Relaxed structures from a DFT study of an adlayer of SiF on Si-terminated C49-TiSi2(021) (axes a < c < b)

They can include metastable forms and reference structures, such as a clean host or a free molecule. Learned potentials proposed many of the starting structures, and made any amorphous part.

A slab (FSi61Ti30), relaxed in rev-vdW-DF2 with the first 50 atoms held:
92
Lattice="11.7086 0 0 -1.6479 11.592 0 0 0 25" pbc="T T F"
Si 1.822 2.099 6
Si 10.859 4.418 6
Si 8.188 6.736 6
Si 5.517 9.055 6
Si 2.845 11.373 6
Si 8.806 2.053 6.371
Si 6.135 4.371 6.371
Si 3.464 6.689 6.371
Si 0.793 9.008 6.371
Si 9.83 11.326 6.371
Ti 7.108 0.096 7.026
Ti 4.437 2.414 7.026
Ti 1.766 4.732 7.026
Ti -0.906 7.051 7.026
Ti 8.132 9.369 7.026
Ti 11.299 2.226 7.299
Ti 8.627 4.544 7.299
Ti 5.956 6.863 7.299
Ti 3.285 9.181 7.299
Ti 0.614 11.499 7.299
Si 9.6 0.269 7.954
Si 6.929 2.587 7.954
Si 4.258 4.906 7.954
Si 1.586 7.224 7.954
Si -1.085 9.543 7.954
Si 4.876 0.222 8.325
Si 2.205 2.541 8.325
Si -0.466 4.859 8.325
Si 8.571 7.177 8.325
Si 5.9 9.496 8.325
Si 0.732 0.844 9.162
Si 9.77 3.162 9.162
Si 7.098 5.481 9.162
Si 4.427 7.799 9.162
Si 1.756 10.117 9.162
Si 7.717 0.797 9.533
Si 5.045 3.115 9.533
Si 2.374 5.434 9.533
Si -0.297 7.752 9.533
Si 8.74 10.07 9.533
Ti 3.347 1.158 10.188
Ti 0.676 3.477 10.188
Ti 9.713 5.795 10.188
Ti 7.042 8.114 10.188
Ti 4.371 10.432 10.188
Ti 10.209 0.97 10.46
Ti 7.538 3.289 10.46
Ti 4.866 5.607 10.46
Ti 2.195 7.926 10.46
Ti -0.476 10.244 10.46
Si 5.842 1.333 11.134
Si 3.194 3.647 11.105
Si 0.49 5.994 11.105
Si 9.534 8.29 11.134
Si 6.863 10.606 11.133
Si 1.127 1.285 11.497
Si 10.151 3.615 11.497
Si 7.511 5.952 11.52
Si 4.841 8.277 11.523
Si 2.164 10.593 11.52
Si 8.699 1.933 12.33
Si 6.045 4.263 12.332
Si 3.371 6.582 12.338
Si 0.698 8.903 12.332
Si 9.727 11.203 12.33
Si 1.254 4.144 12.629
Si 3.944 1.828 12.834
Si 10.292 6.481 12.834
Si 7.611 8.77 12.806
Si 4.94 11.088 12.806
Ti 11.254 2.174 13.329
Ti 8.578 4.49 13.383
Ti 5.903 6.794 13.357
Ti 3.224 9.119 13.357
Ti 0.567 11.443 13.383
Ti 3.775 4.367 13.547
Ti 1.121 6.67 13.547
Ti 6.452 2.041 13.611
Ti 10.15 8.993 13.611
Ti 7.479 11.315 13.608
Si 2.023 2.451 14.278
Si -0.529 4.666 14.278
Si 4.795 0.12 14.371
Si 8.481 7.083 14.371
Si 5.819 9.403 14.368
Si 8.879 2.128 14.651
Si 6.202 4.443 14.653
Si 3.57 6.811 14.692
Si 0.854 9.084 14.653
Si 9.895 11.409 14.651
Si 1.742 4.705 15.277
F 1.83 4.806 16.89

A slab (FSi61Ti30), relaxed in rev-vdW-DF2 with the first 50 atoms held:
92
Lattice="11.7086 0 0 -1.6479 11.592 0 0 0 25" pbc="T T F"
Si 1.822 2.099 6
Si 10.859 4.418 6
Si 8.188 6.736 6
Si 5.517 9.055 6
Si 2.845 11.373 6
Si 8.806 2.053 6.371
Si 6.135 4.371 6.371
Si 3.464 6.689 6.371
Si 0.793 9.008 6.371
Si 9.83 11.326 6.371
Ti 7.108 0.096 7.026
Ti 4.437 2.414 7.026
Ti 1.766 4.732 7.026
Ti -0.906 7.051 7.026
Ti 8.132 9.369 7.026
Ti 11.299 2.226 7.299
Ti 8.627 4.544 7.299
Ti 5.956 6.863 7.299
Ti 3.285 9.181 7.299
Ti 0.614 11.499 7.299
Si 9.6 0.269 7.954
Si 6.929 2.587 7.954
Si 4.258 4.906 7.954
Si 1.586 7.224 7.954
Si -1.085 9.543 7.954
Si 4.876 0.222 8.325
Si 2.205 2.541 8.325
Si -0.466 4.859 8.325
Si 8.571 7.177 8.325
Si 5.9 9.496 8.325
Si 0.732 0.844 9.162
Si 9.77 3.162 9.162
Si 7.098 5.481 9.162
Si 4.427 7.799 9.162
Si 1.756 10.117 9.162
Si 7.717 0.797 9.533
Si 5.045 3.115 9.533
Si 2.374 5.434 9.533
Si -0.297 7.752 9.533
Si 8.74 10.07 9.533
Ti 3.347 1.158 10.188
Ti 0.676 3.477 10.188
Ti 9.713 5.795 10.188
Ti 7.042 8.114 10.188
Ti 4.371 10.432 10.188
Ti 10.209 0.97 10.46
Ti 7.538 3.289 10.46
Ti 4.866 5.607 10.46
Ti 2.195 7.926 10.46
Ti -0.476 10.244 10.46
Si 5.862 1.332 11.117
Si 3.17 3.655 11.144
Si 0.503 5.974 11.13
Si 9.535 8.288 11.125
Si 6.865 10.606 11.128
Si 1.132 1.311 11.517
Si 10.181 3.642 11.507
Si 7.524 5.966 11.517
Si 4.847 8.286 11.516
Si 2.168 10.603 11.519
Si 8.716 1.944 12.32
Si 6.061 4.269 12.32
Si 3.373 6.598 12.317
Si 0.702 8.913 12.326
Si 9.747 11.243 12.396
Si 3.991 1.798 12.757
Si 1.249 4.167 12.798
Si 10.294 6.458 12.788
Si 7.623 8.775 12.787
Si 4.945 11.092 12.799
Ti 8.592 4.484 13.341
Ti 5.916 6.815 13.333
Ti 3.233 9.133 13.342
Ti 11.229 2.212 13.363
Ti 0.583 11.467 13.378
Ti 6.478 2.044 13.611
Ti 3.831 4.411 13.586
Ti 1.114 6.695 13.619
Ti 10.15 8.972 13.572
Ti 7.465 11.304 13.573
Si 2.296 2.51 14.305
Si 8.492 7.071 14.341
Si 5.819 9.393 14.342
Si 4.826 0.117 14.363
Si -0.567 4.788 14.354
Si 8.9 2.108 14.641
Si 6.234 4.465 14.635
Si 3.547 6.799 14.63
Si 0.845 9.107 14.647
Si 9.858 11.264 14.767
Si 0.703 1.599 15.611
F 0.708 1.811 17.212

A slab (F3Si63Ti30), relaxed in rev-vdW-DF2 with the first 50 atoms held:
96
Lattice="11.7086 0 0 -1.6479 11.592 0 0 0 25" pbc="T T F"
Si 1.822 2.099 6
Si 10.859 4.418 6
Si 8.188 6.736 6
Si 5.517 9.055 6
Si 2.845 11.373 6
Si 8.806 2.053 6.371
Si 6.135 4.371 6.371
Si 3.464 6.689 6.371
Si 0.793 9.008 6.371
Si 9.83 11.326 6.371
Ti 7.108 0.096 7.026
Ti 4.437 2.414 7.026
Ti 1.766 4.732 7.026
Ti -0.906 7.051 7.026
Ti 8.132 9.369 7.026
Ti 11.299 2.226 7.299
Ti 8.627 4.544 7.299
Ti 5.956 6.863 7.299
Ti 3.285 9.181 7.299
Ti 0.614 11.499 7.299
Si 9.6 0.269 7.954
Si 6.929 2.587 7.954
Si 4.258 4.906 7.954
Si 1.586 7.224 7.954
Si -1.085 9.543 7.954
Si 4.876 0.222 8.325
Si 2.205 2.541 8.325
Si -0.466 4.859 8.325
Si 8.571 7.177 8.325
Si 5.9 9.496 8.325
Si 0.732 0.844 9.162
Si 9.77 3.162 9.162
Si 7.098 5.481 9.162
Si 4.427 7.799 9.162
Si 1.756 10.117 9.162
Si 7.717 0.797 9.533
Si 5.045 3.115 9.533
Si 2.374 5.434 9.533
Si -0.297 7.752 9.533
Si 8.74 10.07 9.533
Ti 3.347 1.158 10.188
Ti 0.676 3.477 10.188
Ti 9.713 5.795 10.188
Ti 7.042 8.114 10.188
Ti 4.371 10.432 10.188
Ti 10.209 0.97 10.46
Ti 7.538 3.289 10.46
Ti 4.866 5.607 10.46
Ti 2.195 7.926 10.46
Ti -0.476 10.244 10.46
Si 5.851 1.346 11.099
Si 3.158 3.661 11.103
Si 0.515 5.96 11.106
Si 9.523 8.304 11.106
Si 6.875 10.597 11.103
Si 1.131 1.301 11.509
Si 10.162 3.606 11.515
Si 7.482 5.932 11.515
Si 4.824 8.258 11.509
Si 2.139 10.559 11.512
Si 3.366 6.596 12.336
Si 9.752 11.216 12.336
Si 8.708 1.933 12.363
Si 6.031 4.257 12.363
Si 0.687 8.886 12.362
Si 3.93 1.831 12.645
Si 10.28 6.448 12.638
Si 4.955 11.104 12.645
Si 1.259 4.154 12.871
Si 7.629 8.787 12.871
Ti 11.254 2.146 13.403
Ti 8.568 4.475 13.379
Ti 5.883 6.807 13.403
Ti 3.238 9.136 13.39
Ti 0.575 11.447 13.39
Ti 3.763 4.383 13.512
Ti 1.104 6.67 13.534
Ti 10.143 8.986 13.534
Ti 7.505 11.297 13.512
Ti 6.437 2.021 13.57
Si 2.168 2.352 14.291
Si -0.655 4.779 14.307
Si 8.518 6.979 14.307
Si 5.718 9.433 14.291
Si 4.825 0.163 14.417
Si 8.907 2.119 14.741
Si 6.188 4.48 14.741
Si 3.509 6.758 14.669
Si 0.882 9.11 14.739
Si 9.892 11.381 14.669
Si 7.233 0.117 15.285
Si 4.439 2.54 15.285
Si -0.878 7.083 15.273
F 7.292 0.183 16.902
F 4.496 2.608 16.902
F -0.819 7.151 16.888

A slab (F3Si63Ti30), relaxed in rev-vdW-DF2 with the first 50 atoms held:
96
Lattice="11.7086 0 0 -1.6479 11.592 0 0 0 25" pbc="T T F"
Si 1.822 2.099 6
Si 10.859 4.418 6
Si 8.188 6.736 6
Si 5.517 9.055 6
Si 2.845 11.373 6
Si 8.806 2.053 6.371
Si 6.135 4.371 6.371
Si 3.464 6.689 6.371
Si 0.793 9.008 6.371
Si 9.83 11.326 6.371
Ti 7.108 0.096 7.026
Ti 4.437 2.414 7.026
Ti 1.766 4.732 7.026
Ti -0.906 7.051 7.026
Ti 8.132 9.369 7.026
Ti 11.299 2.226 7.299
Ti 8.627 4.544 7.299
Ti 5.956 6.863 7.299
Ti 3.285 9.181 7.299
Ti 0.614 11.499 7.299
Si 9.6 0.269 7.954
Si 6.929 2.587 7.954
Si 4.258 4.906 7.954
Si 1.586 7.224 7.954
Si -1.085 9.543 7.954
Si 4.876 0.222 8.325
Si 2.205 2.541 8.325
Si -0.466 4.859 8.325
Si 8.571 7.177 8.325
Si 5.9 9.496 8.325
Si 0.732 0.844 9.162
Si 9.77 3.162 9.162
Si 7.098 5.481 9.162
Si 4.427 7.799 9.162
Si 1.756 10.117 9.162
Si 7.717 0.797 9.533
Si 5.045 3.115 9.533
Si 2.374 5.434 9.533
Si -0.297 7.752 9.533
Si 8.74 10.07 9.533
Ti 3.347 1.158 10.188
Ti 0.676 3.477 10.188
Ti 9.713 5.795 10.188
Ti 7.042 8.114 10.188
Ti 4.371 10.432 10.188
Ti 10.209 0.97 10.46
Ti 7.538 3.289 10.46
Ti 4.866 5.607 10.46
Ti 2.195 7.926 10.46
Ti -0.476 10.244 10.46
Si 5.86 1.328 11.097
Si 3.156 3.67 11.097
Si 0.519 5.959 11.101
Si 9.541 8.302 11.085
Si 6.858 10.602 11.14
Si 1.122 1.305 11.503
Si 10.171 3.612 11.503
Si 7.479 5.936 11.511
Si 4.826 8.266 11.53
Si 2.145 10.563 11.503
Si 8.711 1.944 12.325
Si 0.689 8.882 12.345
Si 9.736 11.218 12.325
Si 6.034 4.26 12.357
Si 3.385 6.605 12.383
Si 3.921 1.81 12.624
Si 10.281 6.449 12.629
Si 7.676 8.773 12.771
Si 4.957 11.12 12.813
Si 1.271 4.157 12.868
Ti 8.585 4.488 13.347
Ti 0.564 11.443 13.348
Ti 11.25 2.167 13.404
Ti 5.925 6.816 13.442
Ti 3.203 9.164 13.433
Ti 6.453 2.049 13.533
Ti 3.787 4.314 13.508
Ti 1.088 6.668 13.518
Ti 10.159 8.998 13.529
Ti 7.513 11.351 13.571
Si 4.698 0.166 14.284
Si 2.152 2.337 14.285
Si -0.652 4.78 14.291
Si 8.547 6.993 14.291
Si 5.984 9.469 14.325
Si 8.869 2.133 14.648
Si 9.898 11.401 14.65
Si 6.211 4.465 14.74
Si 0.866 9.086 14.724
Si 3.446 6.571 14.752
Si 4.443 2.446 15.271
Si -0.859 7.074 15.267
Si 4.45 8.432 15.598
F 4.514 2.515 16.885
F -0.805 7.156 16.882
F 4.531 8.571 17.203

A slab (F3Si63Ti30), relaxed in rev-vdW-DF2 with the first 50 atoms held:
96
Lattice="11.7086 0 0 -1.6479 11.592 0 0 0 25" pbc="T T F"
Si 1.822 2.099 6
Si 10.859 4.418 6
Si 8.188 6.736 6
Si 5.517 9.055 6
Si 2.845 11.373 6
Si 8.806 2.053 6.371
Si 6.135 4.371 6.371
Si 3.464 6.689 6.371
Si 0.793 9.008 6.371
Si 9.83 11.326 6.371
Ti 7.108 0.096 7.026
Ti 4.437 2.414 7.026
Ti 1.766 4.732 7.026
Ti -0.906 7.051 7.026
Ti 8.132 9.369 7.026
Ti 11.299 2.226 7.299
Ti 8.627 4.544 7.299
Ti 5.956 6.863 7.299
Ti 3.285 9.181 7.299
Ti 0.614 11.499 7.299
Si 9.6 0.269 7.954
Si 6.929 2.587 7.954
Si 4.258 4.906 7.954
Si 1.586 7.224 7.954
Si -1.085 9.543 7.954
Si 4.876 0.222 8.325
Si 2.205 2.541 8.325
Si -0.466 4.859 8.325
Si 8.571 7.177 8.325
Si 5.9 9.496 8.325
Si 0.732 0.844 9.162
Si 9.77 3.162 9.162
Si 7.098 5.481 9.162
Si 4.427 7.799 9.162
Si 1.756 10.117 9.162
Si 7.717 0.797 9.533
Si 5.045 3.115 9.533
Si 2.374 5.434 9.533
Si -0.297 7.752 9.533
Si 8.74 10.07 9.533
Ti 3.347 1.158 10.188
Ti 0.676 3.477 10.188
Ti 9.713 5.795 10.188
Ti 7.042 8.114 10.188
Ti 4.371 10.432 10.188
Ti 10.209 0.97 10.46
Ti 7.538 3.289 10.46
Ti 4.866 5.607 10.46
Ti 2.195 7.926 10.46
Ti -0.476 10.244 10.46
Si 5.874 1.318 11.084
Si 3.156 3.671 11.118
Si 0.519 5.964 11.099
Si 9.521 8.307 11.099
Si 6.86 10.604 11.129
Si 1.118 1.302 11.521
Si 10.16 3.615 11.487
Si 7.483 5.934 11.51
Si 4.841 8.279 11.525
Si 2.152 10.576 11.521
Si 8.719 1.926 12.313
Si 3.375 6.594 12.329
Si 6.037 4.256 12.365
Si 0.692 8.9 12.352
Si 9.739 11.235 12.393
Si 3.981 1.807 12.619
Si 10.29 6.447 12.622
Si 7.616 8.791 12.824
Si 4.945 11.082 12.842
Si 1.274 4.16 12.854
Ti 8.595 4.474 13.345
Ti 11.187 2.213 13.395
Ti 5.899 6.815 13.395
Ti 3.234 9.112 13.398
Ti 0.583 11.467 13.402
Ti 6.496 2.024 13.509
Ti 1.106 6.679 13.529
Ti 10.155 8.952 13.519
Ti 3.79 4.382 13.554
Ti 7.454 11.302 13.566
Si 4.731 0.193 14.312
Si 2.329 2.413 14.325
Si -0.651 4.789 14.276
Si 8.515 6.985 14.274
Si 5.815 9.389 14.367
Si 8.866 2.098 14.644
Si 3.519 6.762 14.658
Si 0.867 9.107 14.727
Si 6.261 4.477 14.752
Si 9.841 11.229 14.766
Si 4.699 2.598 15.298
Si -0.907 7.051 15.271
Si 0.63 1.59 15.613
F 4.66 2.55 16.913
F -0.833 7.138 16.885
F 0.665 1.792 17.213

A slab (F3Si63Ti30), relaxed in rev-vdW-DF2 with the first 50 atoms held:
96
Lattice="11.7086 0 0 -1.6479 11.592 0 0 0 25" pbc="T T F"
Si 1.822 2.099 6
Si 10.859 4.418 6
Si 8.188 6.736 6
Si 5.517 9.055 6
Si 2.845 11.373 6
Si 8.806 2.053 6.371
Si 6.135 4.371 6.371
Si 3.464 6.689 6.371
Si 0.793 9.008 6.371
Si 9.83 11.326 6.371
Ti 7.108 0.096 7.026
Ti 4.437 2.414 7.026
Ti 1.766 4.732 7.026
Ti -0.906 7.051 7.026
Ti 8.132 9.369 7.026
Ti 11.299 2.226 7.299
Ti 8.627 4.544 7.299
Ti 5.956 6.863 7.299
Ti 3.285 9.181 7.299
Ti 0.614 11.499 7.299
Si 9.6 0.269 7.954
Si 6.929 2.587 7.954
Si 4.258 4.906 7.954
Si 1.586 7.224 7.954
Si -1.085 9.543 7.954
Si 4.876 0.222 8.325
Si 2.205 2.541 8.325
Si -0.466 4.859 8.325
Si 8.571 7.177 8.325
Si 5.9 9.496 8.325
Si 0.732 0.844 9.162
Si 9.77 3.162 9.162
Si 7.098 5.481 9.162
Si 4.427 7.799 9.162
Si 1.756 10.117 9.162
Si 7.717 0.797 9.533
Si 5.045 3.115 9.533
Si 2.374 5.434 9.533
Si -0.297 7.752 9.533
Si 8.74 10.07 9.533
Ti 3.347 1.158 10.188
Ti 0.676 3.477 10.188
Ti 9.713 5.795 10.188
Ti 7.042 8.114 10.188
Ti 4.371 10.432 10.188
Ti 10.209 0.97 10.46
Ti 7.538 3.289 10.46
Ti 4.866 5.607 10.46
Ti 2.195 7.926 10.46
Ti -0.476 10.244 10.46
Si 5.844 1.346 11.1
Si 3.181 3.657 11.1
Si 0.484 5.979 11.105
Si 9.53 8.283 11.134
Si 6.875 10.594 11.105
Si 1.131 1.288 11.506
Si 10.163 3.615 11.514
Si 7.503 5.947 11.536
Si 4.82 8.252 11.514
Si 2.139 10.575 11.506
Si 0.684 8.912 12.338
Si 9.751 11.205 12.338
Si 8.723 1.937 12.359
Si 6.041 4.263 12.366
Si 3.362 6.59 12.359
Si 1.253 4.144 12.641
Si 4.95 11.098 12.641
Si 3.939 1.84 12.659
Si 10.277 6.468 12.83
Si 7.629 8.767 12.83
Ti 11.28 2.16 13.376
Ti 8.573 4.47 13.414
Ti 5.89 6.799 13.414
Ti 3.222 9.153 13.376
Ti 0.584 11.465 13.426
Ti 1.098 6.697 13.519
Ti 7.5 11.303 13.519
Ti 6.465 2.008 13.551
Ti 3.749 4.365 13.552
Ti 10.142 8.988 13.597
Si -0.525 4.677 14.277
Si 5.728 9.412 14.277
Si 4.813 0.159 14.388
Si 2.152 2.469 14.388
Si 8.479 7.072 14.377
Si 8.922 2.125 14.729
Si 6.207 4.453 14.737
Si 3.52 6.814 14.729
Si 0.85 9.085 14.662
Si 9.898 11.394 14.662
Si 7.194 0.071 15.276
Si 4.522 2.511 15.296
Si 1.729 4.814 15.276
F 7.279 0.161 16.89
F 4.584 2.584 16.914
F 1.805 4.91 16.89

A slab (F5Si65Ti30), relaxed in rev-vdW-DF2 with the first 50 atoms held:
100
Lattice="11.7086 0 0 -1.6479 11.592 0 0 0 25" pbc="T T F"
Si 1.822 2.099 6
Si 10.859 4.418 6
Si 8.188 6.736 6
Si 5.517 9.055 6
Si 2.845 11.373 6
Si 8.806 2.053 6.371
Si 6.135 4.371 6.371
Si 3.464 6.689 6.371
Si 0.793 9.008 6.371
Si 9.83 11.326 6.371
Ti 7.108 0.096 7.026
Ti 4.437 2.414 7.026
Ti 1.766 4.732 7.026
Ti -0.906 7.051 7.026
Ti 8.132 9.369 7.026
Ti 11.299 2.226 7.299
Ti 8.627 4.544 7.299
Ti 5.956 6.863 7.299
Ti 3.285 9.181 7.299
Ti 0.614 11.499 7.299
Si 9.6 0.269 7.954
Si 6.929 2.587 7.954
Si 4.258 4.906 7.954
Si 1.586 7.224 7.954
Si -1.085 9.543 7.954
Si 4.876 0.222 8.325
Si 2.205 2.541 8.325
Si -0.466 4.859 8.325
Si 8.571 7.177 8.325
Si 5.9 9.496 8.325
Si 0.732 0.844 9.162
Si 9.77 3.162 9.162
Si 7.098 5.481 9.162
Si 4.427 7.799 9.162
Si 1.756 10.117 9.162
Si 7.717 0.797 9.533
Si 5.045 3.115 9.533
Si 2.374 5.434 9.533
Si -0.297 7.752 9.533
Si 8.74 10.07 9.533
Ti 3.347 1.158 10.188
Ti 0.676 3.477 10.188
Ti 9.713 5.795 10.188
Ti 7.042 8.114 10.188
Ti 4.371 10.432 10.188
Ti 10.209 0.97 10.46
Ti 7.538 3.289 10.46
Ti 4.866 5.607 10.46
Ti 2.195 7.926 10.46
Ti -0.476 10.244 10.46
Si 5.847 1.349 11.102
Si 3.153 3.654 11.118
Si 0.505 5.981 11.087
Si 9.52 8.31 11.111
Si 6.89 10.593 11.098
Si 1.132 1.308 11.522
Si 10.155 3.606 11.515
Si 7.478 5.93 11.511
Si 4.828 8.248 11.501
Si 2.141 10.56 11.502
Si 3.364 6.58 12.33
Si 8.7 1.932 12.367
Si 6.023 4.25 12.362
Si 0.686 8.886 12.353
Si 9.766 11.239 12.379
Si 10.275 6.446 12.636
Si 4.968 11.079 12.613
Si 3.965 1.821 12.689
Si 1.236 4.209 12.774
Si 7.636 8.792 12.874
Ti 3.246 9.104 13.343
Ti 11.258 2.171 13.438
Ti 8.566 4.481 13.373
Ti 5.885 6.806 13.404
Ti 0.636 11.448 13.416
Ti 1.1 6.684 13.534
Ti 10.158 8.984 13.538
Ti 7.47 11.298 13.511
Ti 6.428 2.033 13.595
Ti 3.771 4.364 13.551
Si 2.091 2.508 14.227
Si 4.866 0.031 14.283
Si -0.657 4.795 14.3
Si 8.508 6.982 14.299
Si 5.708 9.425 14.29
Si 6.222 4.519 14.72
Si 3.499 6.744 14.66
Si 0.899 9.124 14.724
Si 8.882 2.106 14.755
Si 9.824 11.333 14.754
Si 7.198 0.137 15.298
Si -0.914 7.069 15.284
Si 4.375 2.636 15.532
Si 2.934 0.674 15.886
Si 0.724 1.538 15.957
F 7.22 0.171 16.913
F -0.823 7.159 16.893
F 4.626 3.252 17.022
F -0.047 2.177 17.23
F 1.712 11.376 17.18

A slab (F5Si65Ti30), relaxed in rev-vdW-DF2 with the first 50 atoms held:
100
Lattice="11.7086 0 0 -1.6479 11.592 0 0 0 25" pbc="T T F"
Si 1.822 2.099 6
Si 10.859 4.418 6
Si 8.188 6.736 6
Si 5.517 9.055 6
Si 2.845 11.373 6
Si 8.806 2.053 6.371
Si 6.135 4.371 6.371
Si 3.464 6.689 6.371
Si 0.793 9.008 6.371
Si 9.83 11.326 6.371
Ti 7.108 0.096 7.026
Ti 4.437 2.414 7.026
Ti 1.766 4.732 7.026
Ti -0.906 7.051 7.026
Ti 8.132 9.369 7.026
Ti 11.299 2.226 7.299
Ti 8.627 4.544 7.299
Ti 5.956 6.863 7.299
Ti 3.285 9.181 7.299
Ti 0.614 11.499 7.299
Si 9.6 0.269 7.954
Si 6.929 2.587 7.954
Si 4.258 4.906 7.954
Si 1.586 7.224 7.954
Si -1.085 9.543 7.954
Si 4.876 0.222 8.325
Si 2.205 2.541 8.325
Si -0.466 4.859 8.325
Si 8.571 7.177 8.325
Si 5.9 9.496 8.325
Si 0.732 0.844 9.162
Si 9.77 3.162 9.162
Si 7.098 5.481 9.162
Si 4.427 7.799 9.162
Si 1.756 10.117 9.162
Si 7.717 0.797 9.533
Si 5.045 3.115 9.533
Si 2.374 5.434 9.533
Si -0.297 7.752 9.533
Si 8.74 10.07 9.533
Ti 3.347 1.158 10.188
Ti 0.676 3.477 10.188
Ti 9.713 5.795 10.188
Ti 7.042 8.114 10.188
Ti 4.371 10.432 10.188
Ti 10.209 0.97 10.46
Ti 7.538 3.289 10.46
Ti 4.866 5.607 10.46
Ti 2.195 7.926 10.46
Ti -0.476 10.244 10.46
Si 5.828 1.361 11.1
Si 3.161 3.639 11.106
Si 0.507 5.974 11.083
Si 9.525 8.307 11.105
Si 6.896 10.588 11.111
Si 1.141 1.308 11.521
Si 10.154 3.604 11.507
Si 7.489 5.921 11.5
Si 4.844 8.257 11.513
Si 2.154 10.577 11.525
Si 9.763 11.225 12.343
Si 8.701 1.925 12.353
Si 6.014 4.253 12.357
Si 3.384 6.618 12.367
Si 0.7 8.909 12.351
Si 10.267 6.456 12.626
Si 4.989 11.14 12.59
Si 1.24 4.215 12.742
Si 3.936 1.814 12.792
Si 7.638 8.791 12.855
Ti 11.247 2.185 13.394
Ti 8.576 4.492 13.368
Ti 5.95 6.757 13.396
Ti 3.277 9.137 13.376
Ti 0.565 11.458 13.447
Ti 6.463 2.057 13.541
Ti 3.72 4.389 13.479
Ti 1.071 6.697 13.501
Ti 10.166 8.988 13.534
Ti 7.521 11.313 13.543
Si 1.992 2.488 14.341
Si -0.635 4.77 14.272
Si 8.523 6.982 14.288
Si 5.768 9.578 14.326
Si 3.342 11.543 14.404
Si 8.931 2.167 14.733
Si 6.184 4.494 14.73
Si 3.356 6.686 14.746
Si 0.929 9.123 14.714
Si 9.914 11.406 14.678
Si 7.332 0.362 15.327
Si -0.911 7.026 15.269
Si 4.113 3.18 15.622
Si 5.195 7.768 15.616
Si 3.318 0.926 15.737
F 7.332 0.332 16.944
F -0.822 7.123 16.879
F 4.061 3.793 17.125
F 2.884 0.417 17.206
F 5.383 7.83 17.214

A slab (F5Si65Ti30), relaxed in rev-vdW-DF2 with the first 50 atoms held:
100
Lattice="11.7086 0 0 -1.6479 11.592 0 0 0 25" pbc="T T F"
Si 1.822 2.099 6
Si 10.859 4.418 6
Si 8.188 6.736 6
Si 5.517 9.055 6
Si 2.845 11.373 6
Si 8.806 2.053 6.371
Si 6.135 4.371 6.371
Si 3.464 6.689 6.371
Si 0.793 9.008 6.371
Si 9.83 11.326 6.371
Ti 7.108 0.096 7.026
Ti 4.437 2.414 7.026
Ti 1.766 4.732 7.026
Ti -0.906 7.051 7.026
Ti 8.132 9.369 7.026
Ti 11.299 2.226 7.299
Ti 8.627 4.544 7.299
Ti 5.956 6.863 7.299
Ti 3.285 9.181 7.299
Ti 0.614 11.499 7.299
Si 9.6 0.269 7.954
Si 6.929 2.587 7.954
Si 4.258 4.906 7.954
Si 1.586 7.224 7.954
Si -1.085 9.543 7.954
Si 4.876 0.222 8.325
Si 2.205 2.541 8.325
Si -0.466 4.859 8.325
Si 8.571 7.177 8.325
Si 5.9 9.496 8.325
Si 0.732 0.844 9.162
Si 9.77 3.162 9.162
Si 7.098 5.481 9.162
Si 4.427 7.799 9.162
Si 1.756 10.117 9.162
Si 7.717 0.797 9.533
Si 5.045 3.115 9.533
Si 2.374 5.434 9.533
Si -0.297 7.752 9.533
Si 8.74 10.07 9.533
Ti 3.347 1.158 10.188
Ti 0.676 3.477 10.188
Ti 9.713 5.795 10.188
Ti 7.042 8.114 10.188
Ti 4.371 10.432 10.188
Ti 10.209 0.97 10.46
Ti 7.538 3.289 10.46
Ti 4.866 5.607 10.46
Ti 2.195 7.926 10.46
Ti -0.476 10.244 10.46
Si 5.826 1.342 11.129
Si 0.514 5.968 11.115
Si 9.536 8.302 11.106
Si 6.867 10.618 11.108
Si 3.164 3.636 11.159
Si 1.115 1.327 11.49
Si 10.146 3.617 11.508
Si 7.474 5.936 11.505
Si 4.831 8.237 11.503
Si 2.176 10.566 11.487
Si 6.023 4.267 12.338
Si 3.378 6.564 12.337
Si 0.723 8.893 12.344
Si 9.736 11.222 12.339
Si 8.685 1.954 12.363
Si 10.298 6.462 12.646
Si 7.619 8.811 12.67
Si 4.964 11.103 12.662
Si 1.256 4.167 12.839
Si 3.932 1.776 12.864
Ti 0.53 11.412 13.177
Ti 3.296 9.123 13.339
Ti 11.221 2.183 13.368
Ti 8.563 4.527 13.382
Ti 5.935 6.842 13.431
Ti 6.427 2.056 13.573
Ti 3.79 4.362 13.595
Ti 1.129 6.71 13.558
Ti 10.187 8.972 13.56
Ti 7.502 11.327 13.552
Si 2.101 2.402 14.31
Si -0.641 4.754 14.281
Si 4.788 0.003 14.405
Si 8.495 7.12 14.384
Si 5.807 9.501 14.442
Si 8.883 2.156 14.739
Si 6.2 4.46 14.661
Si 3.539 6.772 14.66
Si 0.909 9.18 14.727
Si 9.925 11.352 14.712
Si 7.195 0.277 15.324
Si -0.902 6.952 15.293
Si 8.158 9.404 15.307
Si 1.479 0.931 16.027
Si 1.668 10.961 16.165
F 7.249 0.343 16.941
F -0.753 7.107 16.896
F 8.315 9.558 16.915
F 0.878 1.625 17.361
F 2.269 10.524 17.604
